Relaxed structures from a DFT study of these cases:
- HfCl4 adsorbed on a full inhibitor layer of butyl(dimethylamino)dimethylsilane (bound by SiMe2(nBu)(NMe2) → SiC8H20N* + ½ H2; 2.0 per nm²) on bare W(110)
- the reaction HfCl4 → HfCl3* + Cl* at a full inhibitor layer of butyl(dimethylamino)dimethylsilane (bound by SiMe2(nBu)(NMe2) → SiC8H20N* + ½ H2; 2.0 per nm²) on bare W(110)
- the reaction [C8H20NSi]* + HfCl4 → Cl* + [C8H20NSi]HfCl3* at a full inhibitor layer of butyl(dimethylamino)dimethylsilane (bound by SiMe2(nBu)(NMe2) → SiC8H20N* + ½ H2; 2.0 per nm²) on bare W(110)
- HfCl4 adsorbed on a full inhibitor layer of butyl(dimethylamino)dimethylsilane (bound by SiMe2(nBu)(NMe2) → SiC8H20N* + ½ H2; 2.0 per nm²), less one molecule per cell, on bare W(110)
- the reaction HfCl4 → HfCl3* + Cl* at a full inhibitor layer of butyl(dimethylamino)dimethylsilane (bound by SiMe2(nBu)(NMe2) → SiC8H20N* + ½ H2; 2.0 per nm²), less one molecule per cell, on bare W(110)
- the reaction HfCl4 → HfCl4* (between the inhibitors) at a full inhibitor layer of butyl(dimethylamino)dimethylsilane (bound by SiMe2(nBu)(NMe2) → SiC8H20N* + ½ H2; 2.0 per nm²), less one molecule per cell, on bare W(110)
- the reaction [C8H20NSi]* + HfCl4 → Cl* + [C8H20NSi]HfCl3* at a full inhibitor layer of butyl(dimethylamino)dimethylsilane (bound by SiMe2(nBu)(NMe2) → SiC8H20N* + ½ H2; 2.0 per nm²), less one molecule per cell, on bare W(110)

They can include metastable forms and reference structures, such as a clean host or a free molecule. Learned potentials proposed many of the starting structures, and made any amorphous part.

A slab (C24Cl4H60HfN3Si3W84), relaxed in r2SCAN+rVV10 with the first 42 atoms held:
179
Lattice="12.9382 0 0 -5.9863 11.47 0 0 0 30" pbc="T T F"
W 3.862 0.273 6
W 11.586 0.819 6
W 6.373 1.365 6
W 1.159 1.912 6
W 8.883 2.458 6
W 3.669 3.004 6
W -1.545 3.55 6
W 6.179 4.096 6
W 0.965 4.643 6
W 8.69 5.189 6
W 3.476 5.735 6
W -1.738 6.281 6
W 5.986 6.827 6
W 0.772 7.374 6
W 8.497 7.92 6
W 3.283 8.466 6
W -1.931 9.012 6
W 5.793 9.558 6
W 0.579 10.104 6
W -4.635 10.651 6
W 3.09 11.197 6
W 0 0 8.235
W 7.724 0.546 8.235
W 2.51 1.092 8.235
W 10.235 1.639 8.235
W 5.021 2.185 8.235
W -0.193 2.731 8.235
W 7.531 3.277 8.235
W 2.317 3.823 8.235
W 10.042 4.37 8.235
W 4.828 4.916 8.235
W -0.386 5.462 8.235
W 7.338 6.008 8.235
W 2.124 6.554 8.235
W -3.09 7.101 8.235
W 4.635 7.647 8.235
W -0.579 8.193 8.235
W 7.145 8.739 8.235
W 1.931 9.285 8.235
W -3.283 9.832 8.235
W 4.441 10.378 8.235
W -0.772 10.924 8.235
W 3.861 0.27 10.485
W 11.586 0.831 10.467
W 6.373 1.355 10.479
W 1.17 1.927 10.489
W 8.878 2.459 10.457
W 3.663 2.991 10.483
W -1.552 3.539 10.468
W 6.188 4.1 10.463
W 0.957 4.635 10.465
W 8.69 5.187 10.471
W 3.472 5.721 10.465
W -1.742 6.28 10.477
W 5.968 6.833 10.46
W 0.76 7.373 10.453
W 8.498 7.919 10.49
W 3.271 8.462 10.453
W -1.935 9.012 10.504
W 5.79 9.555 10.469
W 0.571 10.105 10.474
W -4.613 10.65 10.465
W 3.093 11.202 10.476
W 12.878 0.007 12.595
W 7.777 0.503 12.607
W 5.025 2.134 12.611
W -0.175 2.801 12.646
W 10.061 4.354 12.62
W 4.809 4.847 12.584
W -0.392 5.465 12.646
W 2.111 6.538 12.574
W -0.587 8.188 12.604
W 7.153 8.843 12.622
W 1.995 9.266 12.612
W 4.414 10.361 12.621
W 2.558 1.112 12.689
W 10.27 1.621 12.713
W 7.55 3.264 12.723
W 7.272 6.009 12.656
W 4.615 7.644 12.668
W -3.318 9.884 12.714
W -0.708 10.92 12.748
W 2.3 3.833 12.794
W -3.126 7.073 12.779
C 11.912 1.43 14.341
H -0.261 0.56 14.487
C 2.69 7.48 14.491
Cl 6.37 7.549 14.53
H -0.363 2.334 14.617
H 0.248 8.583 14.601
H 2.269 0.759 14.685
H 4.606 5.379 14.731
C -3.376 11.14 14.685
H 2.224 8.428 14.849
Hf 8.467 5.056 14.943
H 3.728 7.576 14.878
H -1.516 8.626 14.996
H 4.628 3.604 15.053
N 2.701 4.487 15.081
H -0.277 5.099 15.055
N -0.525 10.49 15.104
H -4.271 10.651 15.102
Cl 7.277 2.875 15.198
H 1.578 10.46 15.186
C 4.156 4.548 15.321
Cl -3.217 7.14 15.344
C -0.542 9.033 15.253
H 5.288 10.169 15.268
H 6.854 0.553 15.577
Si 1.982 6.09 15.588
H 2.575 2.483 15.712
H 1.05 3.361 15.727
C 0.745 10.952 15.7
H 10.701 3.795 15.767
C 0.148 5.791 15.804
H -0.463 6.688 15.798
H 3.698 10.654 15.804
C 2.111 3.438 15.941
Si -2.014 11.112 15.964
Si 11.282 0.988 16.087
C 4.755 10.664 16.098
H 4.547 2.076 16.228
H -0.29 8.724 16.274
H 4.423 4.782 16.358
N 10.015 2.019 16.654
C 10.3 3.431 16.731
H -0.007 5.306 16.776
H 6.736 8.752 16.815
H 0.793 10.698 16.769
H 0.738 0.797 16.861
C 4.502 1.203 16.88
H 2.257 3.659 17.004
H 9.381 3.979 17.001
H -2.783 8.946 17.019
Cl 7.268 5.574 17.068
H 5.542 1.033 17.173
C -0.181 1.262 17.227
H 0.013 2.331 17.349
C 2.611 6.482 17.331
H 3.694 6.652 17.329
H 2.105 8.586 17.259
H 4.345 8.944 17.331
C -2.476 9.936 17.35
C 4.969 9.844 17.382
H -1.913 3.715 17.513
H 8.882 0.521 17.589
C 6.406 9.396 17.635
H 7.077 10.257 17.632
C 9.171 1.562 17.746
H 8.258 2.162 17.781
H 0.821 7.575 17.894
C 1.909 7.719 17.904
H -3.321 10.373 17.89
H 2.645 1.594 17.96
H 2.436 5.631 18.003
H -1.661 9.825 18.072
H -0.388 0.858 18.222
C 3.718 1.517 18.163
H 4 3.661 18.258
H 4.607 10.402 18.257
H 6.291 2.82 18.357
H 9.658 1.637 18.732
H 3.826 0.676 18.856
C 4.19 2.782 18.883
C 6.547 8.642 18.949
H 5.918 7.749 18.955
H 7.574 8.31 19.107
H 2.012 10.205 19.184
C 5.667 2.765 19.25
C 2.335 8.067 19.327
H 3.426 8.146 19.368
H 5.928 1.855 19.8
H 3.585 2.912 19.786
H 0.612 9.309 19.779
H 6.254 9.27 19.796
C 1.704 9.364 19.813
H 5.93 3.624 19.87
H 2.061 7.242 19.993
H 1.993 9.596 20.839

A slab (C24Cl4H60HfN3Si3W84), relaxed in r2SCAN+rVV10 with the first 42 atoms held:
179
Lattice="12.9382 0 0 -5.9863 11.47 0 0 0 30" pbc="T T F"
W 3.862 0.273 6
W 11.586 0.819 6
W 6.373 1.365 6
W 1.159 1.912 6
W 8.883 2.458 6
W 3.669 3.004 6
W -1.545 3.55 6
W 6.179 4.096 6
W 0.965 4.643 6
W 8.69 5.189 6
W 3.476 5.735 6
W -1.738 6.281 6
W 5.986 6.827 6
W 0.772 7.374 6
W 8.497 7.92 6
W 3.283 8.466 6
W -1.931 9.012 6
W 5.793 9.558 6
W 0.579 10.104 6
W -4.635 10.651 6
W 3.09 11.197 6
W 0 0 8.235
W 7.724 0.546 8.235
W 2.51 1.092 8.235
W 10.235 1.639 8.235
W 5.021 2.185 8.235
W -0.193 2.731 8.235
W 7.531 3.277 8.235
W 2.317 3.823 8.235
W 10.042 4.37 8.235
W 4.828 4.916 8.235
W -0.386 5.462 8.235
W 7.338 6.008 8.235
W 2.124 6.554 8.235
W -3.09 7.101 8.235
W 4.635 7.647 8.235
W -0.579 8.193 8.235
W 7.145 8.739 8.235
W 1.931 9.285 8.235
W -3.283 9.832 8.235
W 4.441 10.378 8.235
W -0.772 10.924 8.235
W 8.873 2.46 10.445
W 3.856 0.266 10.489
W 11.59 0.829 10.472
W 6.366 1.351 10.476
W 1.171 1.928 10.49
W 3.662 2.989 10.484
W -1.548 3.54 10.458
W 6.185 4.098 10.458
W 0.962 4.637 10.462
W 8.687 5.189 10.467
W 3.478 5.727 10.465
W -1.74 6.28 10.471
W 5.984 6.829 10.472
W 0.765 7.376 10.454
W 8.499 7.918 10.498
W 3.276 8.463 10.454
W -1.938 9.009 10.503
W 5.791 9.553 10.474
W 0.569 10.104 10.473
W -4.624 10.653 10.484
W 3.09 11.203 10.473
W 12.851 0.015 12.628
W 7.765 0.497 12.598
W 5.015 2.127 12.611
W -0.176 2.81 12.64
W 10.079 4.346 12.601
W 4.819 4.852 12.574
W -0.385 5.464 12.638
W 2.117 6.537 12.568
W -0.594 8.181 12.603
W 7.147 8.832 12.638
W 1.997 9.266 12.62
W 4.413 10.377 12.615
W 2.546 1.112 12.695
W 10.253 1.642 12.688
W 7.532 3.284 12.696
W 7.294 5.981 12.674
W 4.624 7.65 12.683
W -3.333 9.885 12.721
W -0.724 10.911 12.748
W 2.313 3.837 12.79
W -3.12 7.059 12.781
C 11.79 1.608 14.389
C 2.766 7.537 14.436
Cl 6.432 7.494 14.539
H 12.371 0.654 14.646
H -0.39 2.444 14.619
H 0.201 8.55 14.636
H 2.249 0.795 14.682
H 4.736 5.322 14.719
C -3.47 11.153 14.682
H 3.819 7.669 14.786
H 2.291 8.487 14.797
Hf 8.681 4.711 15.026
H -1.583 8.549 14.955
Cl 7.128 2.713 15.111
H 4.662 3.553 15.086
N 2.785 4.528 15.081
H -0.036 5.156 15.097
N -0.627 10.433 15.118
H -4.395 10.725 15.1
H 1.472 10.418 15.218
C 4.238 4.526 15.323
Cl -3.271 7.006 15.325
C -0.628 8.976 15.253
H 3.81 11.037 15.35
Si 2.148 6.164 15.582
H 6.725 0.484 15.657
H 2.633 2.539 15.736
H 1.111 3.42 15.695
C 0.63 10.88 15.742
C 0.336 5.875 15.843
H -0.312 6.742 15.813
C 2.165 3.498 15.941
Si -2.124 11.047 15.965
Si 10.887 1.642 16.056
H -1.574 4.566 16.08
H 5.006 8.997 16.207
C 9.838 0.109 16.307
H 4.545 1.976 16.298
H -0.414 8.667 16.284
H 6.16 10.288 16.258
H 4.511 4.78 16.354
H 8.809 0.416 16.494
N 9.906 3.131 16.53
H 0.219 5.411 16.828
H 0.673 10.586 16.802
C 4.405 1.101 16.937
C -2.14 4.232 16.946
H -2.939 8.866 16.942
C 5.466 9.719 16.891
H 2.282 3.733 17.006
Cl 7.295 5.417 16.982
H -0.089 0.667 17.194
H 0.067 2.415 17.17
H 5.408 0.866 17.302
C -0.644 1.601 17.318
H 10.202 5.068 17.327
C 2.822 6.573 17.303
H 3.877 6.869 17.26
H 2.055 8.597 17.291
C -2.636 9.844 17.309
H 8.252 2.136 17.436
C 4.362 10.636 17.408
H 7.013 8.347 17.55
C 9.106 2.741 17.728
H -1.446 3.942 17.741
H 3.538 10.019 17.777
H -3.498 10.274 17.829
H 2.502 1.602 17.881
H 0.929 7.426 17.937
C 1.991 7.703 17.925
H 2.776 5.693 17.958
C 6.245 8.995 17.976
H -1.847 9.709 18.055
C 3.551 1.451 18.162
H 8.729 3.641 18.21
H 4.017 3.56 18.272
H 4.72 11.198 18.279
H 11.96 1.643 18.358
H 9.714 2.181 18.448
H 6.201 2.5 18.62
H 5.592 8.364 18.585
H 6.731 9.71 18.647
H 3.55 0.601 18.852
C 4.059 2.679 18.922
C 2.396 8.075 19.347
H 1.689 10.125 19.292
C 5.484 2.533 19.442
H 3.457 8.341 19.367
H 3.381 2.879 19.759
H 0.498 8.972 19.895
C 1.562 9.224 19.899
H 5.596 1.619 20.033
H 2.291 7.193 19.989
H 5.76 3.38 20.071
H 1.842 9.474 20.923

A slab (C24Cl4H60HfN3Si3W84), relaxed in r2SCAN+rVV10 with the first 42 atoms held:
179
Lattice="12.9382 0 0 -5.9863 11.47 0 0 0 30" pbc="T T F"
W 3.862 0.273 6
W 11.586 0.819 6
W 6.373 1.365 6
W 1.159 1.912 6
W 8.883 2.458 6
W 3.669 3.004 6
W -1.545 3.55 6
W 6.179 4.096 6
W 0.965 4.643 6
W 8.69 5.189 6
W 3.476 5.735 6
W -1.738 6.281 6
W 5.986 6.827 6
W 0.772 7.374 6
W 8.497 7.92 6
W 3.283 8.466 6
W -1.931 9.012 6
W 5.793 9.558 6
W 0.579 10.104 6
W -4.635 10.651 6
W 3.09 11.197 6
W 0 0 8.235
W 7.724 0.546 8.235
W 2.51 1.092 8.235
W 10.235 1.639 8.235
W 5.021 2.185 8.235
W -0.193 2.731 8.235
W 7.531 3.277 8.235
W 2.317 3.823 8.235
W 10.042 4.37 8.235
W 4.828 4.916 8.235
W -0.386 5.462 8.235
W 7.338 6.008 8.235
W 2.124 6.554 8.235
W -3.09 7.101 8.235
W 4.635 7.647 8.235
W -0.579 8.193 8.235
W 7.145 8.739 8.235
W 1.931 9.285 8.235
W -3.283 9.832 8.235
W 4.441 10.378 8.235
W -0.772 10.924 8.235
W 3.084 11.192 10.447
W 3.857 0.267 10.478
W 11.592 0.829 10.467
W 6.376 1.37 10.475
W 1.162 1.907 10.48
W 8.88 2.464 10.476
W 3.676 3.015 10.485
W -1.545 3.558 10.457
W 6.182 4.083 10.475
W 0.968 4.649 10.476
W 8.695 5.188 10.473
W 3.479 5.738 10.482
W -1.726 6.283 10.473
W 5.987 6.806 10.466
W 0.773 7.371 10.478
W 8.501 7.935 10.458
W 3.274 8.454 10.472
W -1.934 9.011 10.481
W 5.803 9.56 10.466
W 0.568 10.081 10.49
W -4.634 10.669 10.474
W 7.718 0.538 12.618
W 10.238 1.609 12.576
W 5.024 2.177 12.628
W -0.157 2.74 12.649
W 2.354 3.867 12.626
W -0.368 5.439 12.61
W 7.303 6.025 12.57
W -3.152 7.123 12.613
W 4.626 7.697 12.627
W 7.112 8.764 12.612
W 1.937 9.322 12.625
W 4.439 10.403 12.604
W -0.805 10.894 12.648
W 12.918 0.021 12.697
W 2.499 1.104 12.673
W 7.548 3.24 12.687
W 10.033 4.418 12.668
W 2.178 6.547 12.707
W -0.57 8.171 12.746
W -3.269 9.83 12.685
W 4.852 4.892 12.751
C 0.537 1.224 14.566
C 3.251 7.319 14.565
H -3.511 7.49 14.622
H 4.349 7.673 14.604
C -3.573 8.635 14.553
H 10.369 2.085 14.657
H 0.259 2.334 14.663
H 1.639 1.284 14.802
Cl 8.778 4.047 14.83
H -0.725 11.088 15.041
N 4.999 5.091 15.149
H 7.054 5.621 15.06
H -0.401 5.819 15.083
N -0.818 7.888 15.131
H 2.811 8.189 15.066
H -4.54 8.778 15.063
H 10.145 0.326 15.152
H 2.12 3.804 15.27
H -2.118 6.191 15.296
H 6.391 9.892 15.275
H 4.379 3.086 15.441
H 5.977 6.975 15.388
H 0.87 9.152 15.412
C 10.166 1.363 15.494
H 6.129 3.331 15.471
C 6.147 5.919 15.591
C -1.114 6.507 15.571
H 3.535 0.989 15.677
H -1.287 3.532 15.698
Si 3.485 5.883 15.748
H 1.137 7.417 15.655
Si -2.115 9.029 15.669
H 9.141 1.696 15.8
C 5.171 3.758 15.773
C 0.442 8.234 15.817
C -1.275 10.688 15.914
C 2.202 4.553 16.065
Si -0.195 0.61 16.201
H 1.211 4.987 16.206
C 6.197 10.291 16.282
H 5.103 10.227 16.371
C 3.815 0.31 16.491
N 11.205 1.611 16.518
H -0.478 10.466 16.635
C -1.473 3.076 16.678
H 6.34 5.773 16.662
H -0.98 6.413 16.658
H 5.156 3.84 16.868
H 0.282 8.345 16.898
H -3.108 11.351 16.859
H 2.481 4.04 16.994
H 10.59 3.585 17.104
H 6.704 8.347 17.056
H 5.454 1.449 17.271
H -0.619 3.221 17.336
C 6.839 9.396 17.347
H 1.54 1.901 17.447
H 4.558 7.389 17.425
C -2.543 8.509 17.44
H 7.922 9.55 17.368
C 3.861 6.544 17.488
H -3.21 7.643 17.47
C 4.479 1.092 17.623
C 0.825 1.114 17.693
H 3.888 1.987 17.849
H 2.151 7.82 17.787
Cl 2.541 10.643 17.763
Hf 9.6 1.227 17.931
H 4.39 5.759 18.047
H -1.644 8.266 18.016
H -3.035 9.322 17.977
H 1.387 0.273 18.098
Cl 7.947 2.85 18.137
H 1.885 6.172 18.311
C 2.632 6.976 18.29
H 0.181 1.472 18.499
H 5.181 9.496 18.699
C 6.273 9.585 18.746
H -0.736 10.85 18.732
C 4.662 0.286 18.902
H 6.477 10.6 19.1
H -2.289 11.448 19.315
H 6.587 7.553 19.425
H 5.18 0.871 19.665
C 2.942 7.391 19.724
H 3.684 8.196 19.71
C 6.827 8.573 19.739
H 7.915 8.65 19.811
Cl 10.765 1.34 19.936
H 1.241 8.709 19.976
H 3.412 6.552 20.249
H 0.949 7.054 20.513
C 1.698 7.849 20.473
H 6.412 8.72 20.737
H 1.927 8.142 21.499

A slab (C24Cl4H60HfN3Si3W84), relaxed in r2SCAN+rVV10 with the first 42 atoms held:
179
Lattice="12.9382 0 0 -5.9863 11.47 0 0 0 30" pbc="T T F"
W 3.862 0.273 6
W 11.586 0.819 6
W 6.373 1.365 6
W 1.159 1.912 6
W 8.883 2.458 6
W 3.669 3.004 6
W -1.545 3.55 6
W 6.179 4.096 6
W 0.965 4.643 6
W 8.69 5.189 6
W 3.476 5.735 6
W -1.738 6.281 6
W 5.986 6.827 6
W 0.772 7.374 6
W 8.497 7.92 6
W 3.283 8.466 6
W -1.931 9.012 6
W 5.793 9.558 6
W 0.579 10.104 6
W -4.635 10.651 6
W 3.09 11.197 6
W 0 0 8.235
W 7.724 0.546 8.235
W 2.51 1.092 8.235
W 10.235 1.639 8.235
W 5.021 2.185 8.235
W -0.193 2.731 8.235
W 7.531 3.277 8.235
W 2.317 3.823 8.235
W 10.042 4.37 8.235
W 4.828 4.916 8.235
W -0.386 5.462 8.235
W 7.338 6.008 8.235
W 2.124 6.554 8.235
W -3.09 7.101 8.235
W 4.635 7.647 8.235
W -0.579 8.193 8.235
W 7.145 8.739 8.235
W 1.931 9.285 8.235
W -3.283 9.832 8.235
W 4.441 10.378 8.235
W -0.772 10.924 8.235
W 3.861 0.262 10.468
W 11.586 0.833 10.478
W 6.377 1.369 10.468
W 1.161 1.908 10.472
W 8.881 2.463 10.475
W 3.675 3.01 10.48
W -1.55 3.565 10.459
W 6.178 4.086 10.469
W 0.97 4.652 10.476
W 8.693 5.189 10.476
W 3.478 5.739 10.481
W -1.727 6.285 10.477
W 5.984 6.806 10.464
W 0.772 7.371 10.478
W 8.501 7.931 10.462
W 3.274 8.457 10.473
W -1.936 9.008 10.485
W 5.799 9.562 10.468
W 0.569 10.081 10.492
W -4.633 10.67 10.468
W 3.088 11.196 10.456
W 7.729 0.527 12.626
W 10.235 1.611 12.598
W 5.024 2.173 12.619
W -0.154 2.737 12.638
W 2.359 3.873 12.62
W -0.359 5.44 12.612
W 7.306 6.02 12.582
W -3.152 7.105 12.634
W 4.628 7.698 12.625
W 7.105 8.758 12.599
W 1.93 9.316 12.62
W 4.43 10.426 12.632
W -0.805 10.899 12.636
W 12.924 0.014 12.687
W 2.496 1.1 12.661
W 7.55 3.228 12.657
W 10.041 4.417 12.676
W 4.856 4.878 12.741
W 2.188 6.546 12.72
W -3.272 9.813 12.688
W -0.563 8.169 12.754
C 0.696 1.227 14.463
H 0.437 2.333 14.58
C 3.323 7.281 14.584
H -3.435 7.476 14.646
H 4.423 7.633 14.609
C -3.516 8.62 14.587
H 1.826 1.299 14.672
Cl 8.918 3.643 14.81
H 7.132 5.331 14.978
H -0.659 10.964 15.004
H -1.41 3.109 15.147
H -0.344 5.881 15.142
H 2.885 8.153 15.083
H -4.49 8.735 15.083
H 6.784 9.846 15.146
N 5.046 4.999 15.151
N -0.782 7.943 15.174
H 2.232 3.79 15.316
H 6.181 6.798 15.287
H -2.289 11.427 15.342
H 10.035 0.953 15.404
H 4.341 3.013 15.419
H 6.1 3.188 15.443
H -2.061 6.232 15.354
H 0.872 9.25 15.438
C 6.272 5.74 15.528
C -1.061 6.562 15.63
H 1.201 7.521 15.644
Si -2.093 9.063 15.722
C 5.16 3.649 15.758
Si 3.575 5.864 15.772
C 0.482 8.311 15.837
C -1.464 10.84 15.761
H 5.327 10.161 15.976
Si 0.075 0.521 16.101
C 2.259 4.57 16.087
H 1.275 5.037 16.109
C 6.412 10.223 16.111
C -1.173 3.018 16.223
H 7.059 0.181 16.386
H -0.158 3.372 16.406
C 10.242 1.099 16.479
H 6.497 5.619 16.597
N 11.621 1.62 16.719
H -1.909 3.702 16.699
H -0.93 6.479 16.72
H 9.487 1.824 16.831
H 5.15 3.714 16.857
H 6.758 8.268 16.936
H 0.345 8.394 16.923
H 10.119 0.15 17
H 4.771 1.118 16.98
C 5.018 0.051 17.051
H 2.277 0.164 17.104
H 2.44 4.102 17.061
C 6.875 9.313 17.249
H 4.933 7.213 17.287
C 0.533 11.421 17.315
C 1.411 0.77 17.382
H 1.75 1.808 17.414
H 7.945 9.442 17.423
C 4.054 6.584 17.463
C -2.476 8.581 17.508
H -3.074 7.668 17.573
H 2.677 8.257 17.607
H 0.804 10.396 17.582
H 1.217 6.284 17.946
H -1.51 11.15 17.929
H -3.032 9.374 18.014
H 6.816 1.94 18.131
H 4.401 5.768 18.113
H -1.564 8.429 18.093
C 3.029 7.426 18.234
H 1.114 0.472 18.391
C 6.957 0.896 18.424
H 5.051 9.462 18.373
C 6.131 9.526 18.556
H 8.009 0.758 18.684
Hf 11.137 2.486 18.651
Cl 9.396 4.034 18.785
C 1.83 6.656 18.773
H 6.313 10.542 18.916
H 3.533 7.896 19.089
H 0.637 8.415 19.215
H 6.378 0.729 19.337
H 2.187 5.765 19.303
H 6.315 7.505 19.318
Cl 0.106 3.511 19.461
C 6.535 8.529 19.633
C 0.972 7.497 19.707
H 7.607 8.588 19.836
H 0.085 6.955 20.04
Cl 10.599 0.794 20.134
H 1.536 7.796 20.593
H 6.005 8.713 20.57

A slab (C24H60N3Si3W84), relaxed in r2SCAN+rVV10 with the first 42 atoms held:
174
Lattice="12.9382 0 0 -5.9863 11.47 0 0 0 30" pbc="T T F"
W 3.862 0.273 6
W 11.586 0.819 6
W 6.373 1.365 6
W 1.159 1.912 6
W 8.883 2.458 6
W 3.669 3.004 6
W -1.545 3.55 6
W 6.179 4.096 6
W 0.965 4.643 6
W 8.69 5.189 6
W 3.476 5.735 6
W -1.738 6.281 6
W 5.986 6.827 6
W 0.772 7.374 6
W 8.497 7.92 6
W 3.283 8.466 6
W -1.931 9.012 6
W 5.793 9.558 6
W 0.579 10.104 6
W -4.635 10.651 6
W 3.09 11.197 6
W 0 0 8.235
W 7.724 0.546 8.235
W 2.51 1.092 8.235
W 10.235 1.639 8.235
W 5.021 2.185 8.235
W -0.193 2.731 8.235
W 7.531 3.277 8.235
W 2.317 3.823 8.235
W 10.042 4.37 8.235
W 4.828 4.916 8.235
W -0.386 5.462 8.235
W 7.338 6.008 8.235
W 2.124 6.554 8.235
W -3.09 7.101 8.235
W 4.635 7.647 8.235
W -0.579 8.193 8.235
W 7.145 8.739 8.235
W 1.931 9.285 8.235
W -3.283 9.832 8.235
W 4.441 10.378 8.235
W -0.772 10.924 8.235
W 3.861 0.267 10.458
W 11.589 0.831 10.482
W 6.373 1.363 10.464
W 1.158 1.908 10.477
W 8.882 2.453 10.47
W 3.674 3.014 10.482
W -1.555 3.555 10.457
W 6.183 4.089 10.468
W 0.969 4.654 10.479
W 8.694 5.19 10.464
W 3.481 5.741 10.486
W -1.717 6.289 10.465
W 5.986 6.811 10.473
W 0.774 7.374 10.478
W 8.494 7.928 10.466
W 3.276 8.457 10.479
W -1.935 9.005 10.479
W 5.796 9.56 10.473
W 0.571 10.084 10.491
W -4.636 10.663 10.476
W 3.09 11.2 10.465
W 7.707 0.542 12.626
W 5.008 2.171 12.618
W -0.171 2.75 12.647
W 7.542 3.26 12.61
W 2.361 3.886 12.626
W 10.04 4.372 12.614
W -0.355 5.456 12.608
W 7.329 5.969 12.614
W -3.14 7.082 12.605
W 4.641 7.699 12.64
W 7.129 8.739 12.639
W 1.92 9.321 12.623
W 4.441 10.422 12.62
W -0.818 10.91 12.626
W 12.911 0.014 12.69
W 2.488 1.106 12.662
W 10.212 1.64 12.66
W 2.179 6.554 12.719
W -3.275 9.832 12.655
W 4.866 4.882 12.753
W -0.59 8.192 12.764
C 0.685 1.257 14.401
C -3.718 8.578 14.43
H -3.547 7.439 14.546
H 1.808 1.312 14.647
H 0.402 2.367 14.565
C 3.28 7.267 14.592
H 4.369 7.643 14.636
H 10.055 2.078 14.912
H 8.221 8.625 14.91
H 7.14 5.356 15.075
H 2.811 8.115 15.107
H -0.907 10.997 15.11
H 2.373 3.652 15.18
N 5.054 5.012 15.159
H -0.372 5.99 15.23
N -0.946 8.016 15.176
H -2.114 6.226 15.321
H 6.169 6.827 15.335
H 4.439 2.982 15.378
H 6.183 3.256 15.409
H 0.642 9.408 15.447
H 3.534 0.073 15.632
C 6.252 5.771 15.589
Si -2.349 9.078 15.641
H 10.033 0.45 15.668
C 5.219 3.656 15.737
Si 3.526 5.811 15.741
C -1.16 6.63 15.654
H 1.047 7.706 15.702
H 5.494 10.136 15.659
H 1.24 4.819 15.844
H 7.183 9.825 15.847
C 10.205 1.506 15.87
H -1.326 3.785 15.855
C 2.26 4.449 15.928
C 0.286 8.465 15.863
C -1.672 10.821 15.887
Si -0.089 0.718 16.082
C 6.356 10.395 16.284
N 11.501 1.749 16.439
H 6.11 1.328 16.517
H 9.404 1.875 16.526
H 0.99 11.292 16.581
H 6.419 5.663 16.669
C -1.239 3.153 16.753
H 5.205 3.69 16.837
H -1.099 6.582 16.75
H 2.383 3.993 16.916
H 0.124 8.567 16.944
C 6.26 0.439 17.135
H 1.827 1.934 17.155
H -0.253 3.316 17.193
H -3.489 7.542 17.256
C -2.988 8.511 17.323
C -1.047 11.154 17.261
H 1.925 0.197 17.408
C 1.235 1.045 17.374
H 4.723 7.172 17.393
H 10.944 3.489 17.476
C 3.882 6.474 17.483
H 2.409 8.059 17.642
H 1.008 6.037 17.699
H -3.73 9.235 17.676
C 6.133 9.948 17.735
H 3.986 9.957 17.734
H 4.234 0.287 17.846
H 6.189 8.852 17.791
H -0.872 10.255 17.861
H 4.247 5.646 18.109
H -2.218 8.441 18.096
H 10.691 0.012 18.214
C 2.751 7.198 18.23
C 4.8 10.398 18.323
H 0.801 1.155 18.371
H 7.81 1.33 18.373
H 6.945 10.312 18.376
C 6.848 0.824 18.484
C 1.547 6.339 18.601
H 6.178 1.494 19.03
H 1.894 5.411 19.07
H 0.261 8.01 19.116
H 1.023 11.409 19.106
H 3.158 7.623 19.154
C 0.595 7.061 19.545
H -0.293 6.463 19.761
C 4.659 10.012 19.788
H 4.818 8.94 19.932
H 3.67 10.258 20.179
H 5.399 10.535 20.4
H 1.085 7.29 20.494
